Relaxed surfaces of PbCdF6 (R-3)

Miller indices refer to the conventional cell with roughly a = 5.3 Å, c = 15.3 Å. A slab's termination, or an adsorbate's site, needn't be the most stable one. Unless it was free, the lattice is the bulk crystal's, which may come from another functional.

A (01-12) slab (3 Cd, 18 F and 3 Pb atoms), relaxed in r2SCAN:
24
Lattice="5.3145 0 0 0 5.9634 0 0 0 26.1082" pbc="T T F"
F 4.574 0.969 7.213
F 1.032 3.008 8.479
F 1.788 0.134 8.562
Pb 0.052 1.221 9.023
Cd 2.676 4.231 9.213
F 3.716 2.383 9.629
F 4.485 5.374 9.66
F 0.757 1.506 10.957
F 1.779 4.542 11.205
F 3.555 0.63 12.438
F 4.301 3.715 12.431
Cd 0 1.841 13.054
Pb 2.657 4.822 13.054
F 1.759 3.052 13.67
F 1.014 5.93 13.677
F 3.536 5.103 14.903
F 4.558 2.175 15.151
F 0.83 4.271 16.448
F 1.598 1.299 16.48
Cd 2.639 5.414 16.895
Pb 5.263 2.46 17.085
F 3.526 3.547 17.546
F 4.282 0.674 17.629
F 0.741 2.713 18.895

A (0001) slab (6 Cd, 36 F and 6 Pb atoms), relaxed in r2SCAN:
48
Lattice="5.3145 0 0 0 9.205 0 0 0 29.7603" pbc="T T F"
F 1.742 0.583 8.546
F 1.36 6.03 8.467
F 4.268 1.593 8.578
F 1.258 3.372 8.831
F 4.245 7.298 8.759
F 3.866 4.154 9.109
Cd 5.252 9.074 9.532
Pb 2.607 2.138 9.663
Pb 5.165 5.656 9.702
F 3.362 0.237 10.771
F 0.817 7.453 10.806
F 0.888 1.555 10.924
F 0.832 4.589 11.196
F 3.729 6.082 11.161
F 3.366 2.908 11.411
Cd 2.597 7.697 12.156
Cd 0.03 2.98 12.455
F 1.528 9.174 13.456
F 1.934 6.051 13.562
F 4.289 7.928 13.6
F 4.381 4.505 13.742
F 4.428 1.544 13.841
F 1.782 3.077 13.772
Pb 0 0 14.88
Pb 2.657 4.603 14.88
F 0.887 7.661 15.92
F 0.934 4.7 16.018
F 3.533 6.128 15.989
F 1.026 1.277 16.16
F 3.38 3.154 16.198
F 3.786 0.031 16.305
Cd 5.284 6.225 17.305
Cd 2.718 1.508 17.604
F 1.948 6.297 18.349
F 1.586 3.123 18.599
F 4.483 4.616 18.564
F 4.427 7.65 18.836
F 4.497 1.752 18.954
F 1.953 8.968 18.989
Pb 0.15 3.549 20.058
Pb 2.708 7.067 20.097
Cd 0.063 0.131 20.228
F 1.448 5.051 20.652
F 4.056 5.833 20.929
F 1.07 1.907 21.001
F 1.047 7.612 21.183
F 3.572 8.622 21.214
F 3.954 3.175 21.294

A (11-26) slab (6 Cd, 36 F and 6 Pb atoms), relaxed in r2SCAN:
48
Lattice="7.9879 0 0 -3.5359 8.4988 0 0 0 26.6195" pbc="T T F"
F 1.293 5.163 7.22
F 2.52 2.334 7.421
F 4.061 4.575 8.338
Pb 2.011 3.876 8.578
F -0.069 3.36 8.927
Cd 6.076 4.372 8.878
F -1.259 6.405 9.019
F 1.038 0.613 9.202
F 1.758 5.475 9.964
F 2.613 2.867 10.309
F 0.337 8.377 10.293
Pb -1.691 7.836 10.5
Cd 2.292 7.458 10.597
F 4.399 6.893 10.659
F 6.53 1.053 10.908
F 5.516 3.788 10.907
F -1.03 6.438 11.905
F 1.543 0.627 12.111
F 0.191 3.325 12.088
Pb 6.286 2.524 12.359
Cd 2.292 2.669 12.5
F 4.365 1.867 12.748
F 3.016 4.734 12.824
F 1.965 7.44 12.781
F 7.068 1.303 13.838
F 6.017 4.009 13.795
F 4.667 6.876 13.871
Cd -1.248 6.074 14.119
Pb 2.747 6.219 14.261
F 0.853 5.417 14.532
F -0.499 8.116 14.509
F 2.074 2.305 14.715
F 3.516 4.955 15.713
F 2.502 7.69 15.711
Cd 6.74 1.285 16.023
F 4.633 1.85 15.96
Pb 2.735 0.907 16.12
F 0.707 0.366 16.326
F -1.568 5.876 16.311
F -0.714 3.268 16.655
F 0.006 8.13 17.418
F 2.304 2.338 17.6
Cd 2.957 4.371 17.741
F 1.113 5.383 17.693
Pb -0.966 4.867 18.042
F 4.972 4.168 18.281
F -1.475 6.409 19.198
F -0.248 3.58 19.4
